Relaxed surfaces of ZrTiB2 (Amm2)

Miller indices refer to the conventional cell with roughly a = 3.1 Å, b = 3.4 Å, c = 8.9 Å. A slab's termination, or an adsorbate's site, needn't be the most stable one. Unless it was free, the lattice is the bulk crystal's, which may come from another functional.

A (001) slab (4 B, 2 Ti and 2 Zr atoms), relaxed in RPBE with the first 4 atoms held:
8
Lattice="3.169 0 0 0 3.4416 0 0 0 22.1089" pbc="T T F"
Zr 0 0 6.303
B 1.585 1.721 7.2
B 0 1.721 8.122
Ti 1.585 0 8.82
Zr 0 1.721 10.793
B 1.585 0 11.731
B 0 0 12.655
Ti 1.585 1.721 13.301

A (001) slab with N added as an adsorbate (16 B, 1 N, 8 Ti and 8 Zr atoms), relaxed in RPBE with the first 16 atoms held:
33
Lattice="0 6.8833 0 -6.3381 -3.4416 0 0 0 22.1089" pbc="T T F"
Ti -4.754 -1.721 6.325
Ti -4.754 1.721 6.325
Ti -1.585 1.721 6.325
Ti -1.585 5.162 6.325
B -3.169 0 6.97
B 0 0 6.97
B -3.169 3.442 6.97
B 0 3.442 6.97
B -4.754 0 7.907
B -1.585 0 7.907
B -4.754 3.442 7.907
B -1.585 3.442 7.907
Zr -3.169 -1.721 8.82
Zr -3.169 1.721 8.82
Zr 0 1.721 8.82
Zr 0 5.162 8.82
Ti -4.754 -0.026 10.787
Ti -1.584 0 10.779
Ti -1.584 3.442 10.78
Ti -4.754 3.468 10.787
B -3.168 -1.72 11.538
B -3.161 1.721 11.459
B -0.001 1.721 11.538
B -0.008 5.162 11.459
B -4.753 1.721 12.349
B -1.582 1.721 12.41
B -1.587 5.162 12.41
B -4.754 -1.721 12.47
Zr -6.303 0.076 13.338
Zr -3.204 0.076 13.338
Zr -6.303 3.366 13.338
Zr -3.203 3.366 13.338
N -4.753 1.722 13.934

A (001) slab with N added as an adsorbate (16 B, 1 N, 8 Ti and 8 Zr atoms), relaxed in RPBE with the first 16 atoms held:
33
Lattice="0 6.8833 0 -6.3381 -3.4416 0 0 0 22.1089" pbc="T T F"
Zr -3.169 0 6.303
Zr 0 0 6.303
Zr -3.169 3.442 6.303
Zr 0 3.442 6.303
B -4.754 -1.721 7.2
B -4.754 1.721 7.2
B -1.585 1.721 7.2
B -1.585 5.162 7.2
B -3.169 -1.721 8.122
B -3.169 1.721 8.122
B 0 1.721 8.122
B 0 5.162 8.122
Ti -4.754 0 8.82
Ti -1.585 0 8.82
Ti -4.754 3.442 8.82
Ti -1.585 3.442 8.82
Zr -3.169 -1.664 10.773
Zr -3.169 1.664 10.773
Zr 0 1.721 10.806
Zr 0 5.163 10.806
B -4.769 3.442 11.609
B -1.569 3.442 11.609
B -4.763 0 11.844
B -1.575 0 11.844
B -3.169 3.442 12.457
B -3.169 0 12.725
B -6.325 3.442 12.662
B -0.013 3.442 12.662
Ti -4.653 -1.889 13.351
Ti -4.653 1.89 13.351
Ti -1.685 1.89 13.351
Ti -1.685 4.994 13.351
N -3.169 3.442 13.988
